Relaxed structures: I4/mmm SrO2(001) on Fd-3m Si(100)

5 cells of SrO2(001) on 4 of Si(100), with [2-10] along [011]; the film is strained by −2.7% and −2.7% in the plane and +1.9% along its normal. The learned potential PET-MAD placed the film on the substrate, for up to three pairs of terminations. DFT then relaxed up to 6 Å on each side of the interface, with the rest of the substrate held and the rest of the film rigid, and the same atoms of each slab alone.

The strained slab of I4/mmm SrO2(001) alone (60 O and 30 Sr atoms), relaxed in r2SCAN+rVV10:
90
Lattice="7.6806 0 0 0 7.6806 0 0 0 32" pbc="T T F"
O 7.173 0.821 6.8
O 2.565 2.357 6.8
O 5.637 3.893 6.8
O 1.029 5.429 6.8
O 4.101 6.966 6.8
Sr 1.797 0.053 7.598
Sr 4.87 1.589 7.598
Sr 0.261 3.125 7.598
Sr 3.333 4.661 7.598
Sr 6.405 6.197 7.598
O 7.174 0.821 8.305
O 2.565 2.357 8.306
O 5.637 3.893 8.306
O 1.029 5.429 8.306
O 4.101 6.965 8.305
O 1.797 0.058 10.188
O 4.869 1.594 10.188
O 0.261 3.13 10.188
O 3.333 4.666 10.188
O 6.405 6.203 10.188
Sr 7.173 0.826 10.929
Sr 2.565 2.362 10.929
Sr 5.637 3.898 10.929
Sr 1.029 5.434 10.928
Sr 4.101 6.97 10.929
O 1.798 0.058 11.68
O 4.87 1.594 11.68
O 0.261 3.13 11.68
O 3.334 4.666 11.68
O 6.406 6.202 11.68
O 7.174 0.826 13.557
O 2.566 2.362 13.557
O 5.638 3.898 13.557
O 1.03 5.434 13.557
O 4.102 6.971 13.557
Sr 1.798 0.059 14.31
Sr 4.87 1.595 14.31
Sr 0.262 3.131 14.31
Sr 3.334 4.667 14.31
Sr 6.406 6.203 14.31
O 7.174 0.826 15.061
O 2.566 2.362 15.061
O 5.638 3.898 15.061
O 1.029 5.434 15.061
O 4.102 6.97 15.061
O 1.798 0.058 16.939
O 4.87 1.594 16.939
O 0.262 3.13 16.939
O 3.334 4.666 16.939
O 6.406 6.203 16.939
Sr 7.175 0.827 17.691
Sr 2.566 2.363 17.691
Sr 5.638 3.899 17.691
Sr 1.03 5.435 17.691
Sr 4.102 6.971 17.691
O 1.798 0.058 18.443
O 4.87 1.594 18.443
O 0.261 3.13 18.443
O 3.334 4.666 18.443
O 6.406 6.202 18.443
O 7.174 0.826 20.321
O 2.566 2.362 20.321
O 5.638 3.898 20.321
O 1.03 5.434 20.321
O 4.102 6.971 20.321
Sr 1.796 0.059 21.061
Sr 4.868 1.595 21.061
Sr 0.259 3.131 21.061
Sr 3.332 4.667 21.061
Sr 6.404 6.204 21.061
O 7.17 0.829 21.816
O 2.562 2.365 21.816
O 5.634 3.901 21.816
O 1.026 5.438 21.816
O 4.098 6.974 21.816
O 1.798 0.051 23.709
O 4.87 1.587 23.709
O 0.262 3.123 23.709
O 3.334 4.659 23.709
O 6.406 6.195 23.709
Sr 7.175 0.819 24.423
Sr 2.566 2.355 24.423
Sr 5.638 3.891 24.423
Sr 1.03 5.427 24.423
Sr 4.102 6.964 24.423
O 1.797 0.049 25.22
O 4.869 1.585 25.22
O 0.261 3.122 25.22
O 3.333 4.658 25.22
O 6.405 6.194 25.22
